Relaxed structures: C2/m ZnV2O6(201) on Fm-3m LiCl(100)

2 cells of ZnV2O6(201) on 5 of LiCl(100), with [010] along [011]; the film is strained by +2.8% and −3.6% in the plane and +1.1% along its normal. The learned potential PET-MAD placed the film on the substrate, for up to three pairs of terminations. DFT then relaxed up to 6 Å on each side of the interface, with the rest of the substrate held and the rest of the film rigid, and the same atoms of each slab alone.

The interface (40 Cl, 40 Li, 84 O, 28 V and 14 Zn atoms), relaxed in r2SCAN+rVV10:
206
Lattice="3.5939 0 0 0 17.9696 0 0 0 56" pbc="T T F"
Cl 0.003 3.591 7.172
Cl 0.003 7.185 7.172
Cl 0.003 10.779 7.172
Cl 0.003 14.373 7.172
Cl 0.003 17.967 7.172
Li 1.8 1.8 7.348
Li 1.8 5.394 7.348
Li 1.8 8.988 7.348
Li 1.8 12.582 7.348
Li 1.8 16.176 7.348
Li 0.009 0.006 9.713
Li 0.009 3.6 9.713
Li 0.009 7.194 9.713
Li 0.009 10.788 9.713
Li 0.009 14.382 9.713
Cl 1.797 1.795 9.779
Cl 1.797 5.388 9.779
Cl 1.797 8.982 9.779
Cl 1.797 12.576 9.779
Cl 1.797 16.17 9.779
Cl 0 0 12.297
Li 1.797 1.797 12.297
Cl 0 3.594 12.297
Li 1.797 5.391 12.297
Cl 0 7.188 12.297
Li 1.797 8.985 12.297
Cl 0 10.782 12.297
Li 1.797 12.579 12.297
Cl 0 14.376 12.297
Li 1.797 16.173 12.297
Li 0 0 14.839
Cl 1.797 1.797 14.839
Li 0 3.594 14.839
Cl 1.797 5.391 14.839
Li 0 7.188 14.839
Cl 1.797 8.985 14.839
Li 0 10.782 14.839
Cl 1.797 12.579 14.839
Li 0 14.376 14.839
Cl 1.797 16.173 14.839
Cl 0 0 17.38
Li 1.797 1.797 17.38
Cl 0 3.594 17.38
Li 1.797 5.391 17.38
Cl 0 7.188 17.38
Li 1.797 8.985 17.38
Cl 0 10.782 17.38
Li 1.797 12.579 17.38
Cl 0 14.376 17.38
Li 1.797 16.173 17.38
Li 0 0 19.921
Cl 1.797 1.797 19.921
Li 0 3.594 19.921
Cl 1.797 5.391 19.921
Li 0 7.188 19.921
Cl 1.797 8.985 19.921
Li 0 10.782 19.921
Cl 1.797 12.579 19.921
Li 0 14.376 19.921
Cl 1.797 16.173 19.921
Li 1.81 5.3 22.334
Cl 0.079 10.805 22.377
Li 1.79 12.64 22.415
Cl 3.547 14.366 22.37
Cl 3.499 0.056 22.531
Li 1.899 8.986 22.478
Li 1.705 16.27 22.474
Cl 3.577 3.653 22.6
Cl 0.13 7.12 22.688
Li 1.724 1.832 22.78
Li 3.445 14.434 24.746
Li 0.067 11.036 24.758
Cl 2.084 9.23 24.915
Cl 1.59 16.045 24.91
Cl 1.803 12.636 25.017
Li 3.398 17.843 25.204
Li 0.267 7.751 25.315
Cl 1.612 1.626 25.367
Li 1.241 3.638 26.332
Cl 3.029 5.373 26.624
O 3.044 17.193 27.144
O 0.85 8.038 27.165
O 1.13 3.447 28.291
O 2.772 12.454 28.348
Zn 0.439 5.224 28.742
V 0.933 8.428 28.704
V 2.969 17.471 28.696
O 2.949 1.542 28.837
O 0.946 10.515 28.813
O 1.16 0.022 29.001
O 2.733 8.981 28.952
V 1.159 1.984 29.146
V 2.743 10.963 29.137
Zn 2.835 14.091 29.258
O 0.952 6.909 29.49
O 2.902 15.934 29.492
O 2.824 4.692 30.236
O 1.037 13.734 30.285
O 1.122 2.329 30.76
O 2.759 11.285 30.767
O 2.868 0.088 31.294
O 0.993 9.03 31.261
V 2.804 5.084 31.83
O 2.809 7.099 31.846
V 1.044 14.077 31.93
O 1.042 16.099 31.863
Zn 3.001 1.869 31.981
Zn 0.947 10.798 31.977
O 1.012 5.565 32.056
V 1.019 7.571 32.095
O 2.836 14.538 32.088
V 2.832 16.595 32.09
O 2.821 3.623 32.693
O 1.026 12.586 32.709
O 1.025 1.343 33.275
O 2.825 10.337 33.27
O 1.029 7.938 33.709
O 2.826 16.923 33.709
O 2.828 5.685 34.249
O 1.03 14.67 34.249
V 1.027 1.705 34.882
O 1.027 3.743 34.863
V 2.824 10.69 34.882
O 2.824 12.728 34.863
Zn 2.824 7.45 34.981
Zn 1.026 16.435 34.981
O 2.823 2.171 35.094
V 2.825 4.21 35.074
O 1.026 11.156 35.094
V 1.028 13.195 35.074
O 1.027 0.231 35.708
O 2.824 9.216 35.708
O 1.024 6.956 36.247
O 2.821 15.941 36.247
O 2.826 4.538 36.703
O 1.029 13.523 36.703
O 1.03 2.286 37.242
O 2.828 11.271 37.242
O 2.824 0.344 37.856
V 1.027 7.29 37.876
O 1.027 9.329 37.856
V 2.824 16.275 37.876
Zn 1.026 4.05 37.975
Zn 2.824 13.035 37.975
V 1.028 0.811 38.068
O 2.823 7.756 38.088
V 2.825 9.795 38.068
O 1.026 16.741 38.088
O 1.027 5.816 38.702
O 2.824 14.801 38.702
O 2.821 3.557 39.241
O 1.024 12.542 39.241
O 1.029 1.139 39.697
O 2.826 10.124 39.697
O 1.03 7.871 40.236
O 2.828 16.856 40.236
V 2.824 3.89 40.87
O 2.824 5.929 40.85
V 1.027 12.875 40.87
O 1.027 14.914 40.85
Zn 2.824 0.651 40.969
Zn 1.026 9.636 40.969
O 1.026 4.356 41.082
V 1.028 6.396 41.062
O 2.823 13.341 41.082
V 2.825 15.381 41.062
O 2.824 2.417 41.696
O 1.027 11.401 41.696
O 1.024 0.157 42.235
O 2.821 9.142 42.235
O 1.029 6.724 42.691
O 2.826 15.709 42.691
O 2.823 4.48 43.212
O 1.026 13.465 43.212
O 1.023 2.554 43.842
O 2.82 11.539 43.842
V 1.022 0.49 43.861
V 2.819 9.475 43.861
V 2.818 2.99 44
Zn 2.852 6.24 43.958
V 1.022 11.974 44
Zn 1.055 15.225 43.958
O 2.82 0.981 44.071
O 1.023 9.966 44.071
O 2.82 8.008 44.643
O 1.023 16.993 44.643
O 1.023 5.777 45.197
O 2.82 14.761 45.197
O 2.822 3.349 45.642
O 1.025 12.334 45.642
O 1.025 1.129 46.37
O 2.822 10.113 46.37
Zn 1.028 2.968 46.655
Zn 2.825 11.953 46.655
V 1.022 6.099 46.825
V 2.819 15.084 46.825
O 1.024 8.072 47.058
O 2.821 17.057 47.058
O 2.82 6.547 47.158
O 1.023 15.532 47.158
V 2.821 8.634 47.296
V 1.024 17.619 47.296
O 1.022 4.596 47.593
O 2.819 13.581 47.593
O 1.024 0.087 48.799
O 2.821 9.072 48.799

The strained slab of C2/m ZnV2O6(201) alone (84 O, 28 V and 14 Zn atoms), relaxed in r2SCAN+rVV10:
126
Lattice="3.5939 0 0 0 17.9696 0 0 0 35.84" pbc="T T F"
O 1.045 8.065 7.088
O 2.834 17.053 7.088
O 1.037 3.53 8.312
O 2.841 12.516 8.305
V 1.044 8.491 8.596
V 2.834 17.476 8.597
O 2.834 1.58 8.757
O 1.047 10.565 8.751
O 1.037 0.064 8.86
O 2.842 9.049 8.858
V 1.038 2.031 9.086
V 2.848 11.016 9.08
Zn 1.036 5.167 9.231
Zn 2.833 14.151 9.227
O 1.04 7.005 9.511
O 2.833 15.989 9.508
O 2.833 4.786 10.259
O 1.037 13.77 10.256
O 1.038 2.346 10.72
O 2.849 11.333 10.714
O 2.831 0.13 11.251
O 1.033 9.117 11.251
O 2.831 7.157 11.828
O 1.034 16.14 11.828
Zn 2.852 1.9 11.934
V 2.831 5.143 11.898
Zn 1.133 10.886 11.931
V 1.031 14.127 11.895
V 1.032 7.653 12.041
V 2.831 16.636 12.041
O 1.034 5.595 12.055
O 2.831 14.578 12.053
O 2.831 3.656 12.692
O 1.033 12.64 12.69
O 1.033 1.396 13.229
O 2.827 10.38 13.23
O 1.036 7.978 13.667
O 2.833 16.963 13.667
O 2.834 5.725 14.206
O 1.037 14.71 14.206
V 1.034 1.744 14.839
O 1.034 3.783 14.82
V 2.831 10.729 14.839
O 2.831 12.768 14.82
Zn 2.83 7.489 14.938
Zn 1.033 16.474 14.938
V 2.832 4.25 15.032
V 1.035 13.235 15.032
O 2.83 2.21 15.052
O 1.033 11.195 15.052
O 1.034 0.271 15.665
O 2.83 9.255 15.665
O 1.031 6.996 16.205
O 2.828 15.981 16.205
O 2.833 4.578 16.661
O 1.036 13.563 16.661
O 1.037 2.325 17.2
O 2.834 11.31 17.2
O 2.831 0.383 17.814
V 1.034 7.33 17.833
O 1.034 9.368 17.814
V 2.831 16.314 17.833
Zn 1.033 4.09 17.932
Zn 2.83 13.075 17.932
V 1.035 0.85 18.026
O 2.83 7.796 18.046
V 2.832 9.835 18.026
O 1.033 16.78 18.046
O 1.034 5.856 18.659
O 2.83 14.841 18.659
O 2.828 3.596 19.199
O 1.031 12.581 19.199
O 1.036 1.179 19.655
O 2.833 10.163 19.655
O 1.037 7.91 20.194
O 2.834 16.895 20.194
V 2.831 3.93 20.827
O 2.831 5.969 20.808
V 1.034 12.915 20.827
O 1.034 14.953 20.808
Zn 2.83 0.69 20.926
Zn 1.033 9.675 20.926
O 1.033 4.396 21.04
V 1.035 6.435 21.02
O 2.83 13.381 21.04
V 2.832 15.42 21.02
O 2.83 2.456 21.653
O 1.034 11.441 21.653
O 1.031 0.197 22.192
O 2.828 9.182 22.192
O 1.036 6.764 22.649
O 2.833 15.748 22.649
O 2.83 4.52 23.169
O 1.033 13.505 23.169
V 1.029 0.53 23.818
O 1.03 2.594 23.799
V 2.825 9.514 23.818
O 2.827 11.578 23.799
Zn 2.859 6.28 23.916
Zn 1.062 15.264 23.916
O 2.826 1.021 24.029
V 2.825 3.029 23.958
O 1.029 10.005 24.029
V 1.028 12.014 23.958
O 2.826 8.048 24.6
O 1.03 17.033 24.6
O 1.03 5.816 25.154
O 2.827 14.801 25.154
O 2.829 3.389 25.599
O 1.032 12.373 25.599
O 1.032 1.168 26.327
O 2.829 10.153 26.327
Zn 1.035 3.008 26.612
Zn 2.832 11.992 26.612
V 1.029 6.139 26.782
V 2.826 15.124 26.782
O 1.031 8.112 27.016
O 2.828 17.096 27.016
O 2.827 6.587 27.115
O 1.03 15.572 27.115
V 2.828 8.674 27.253
V 1.031 17.658 27.253
O 1.029 4.635 27.551
O 2.826 13.62 27.551
O 1.031 0.127 28.756
O 2.828 9.111 28.756
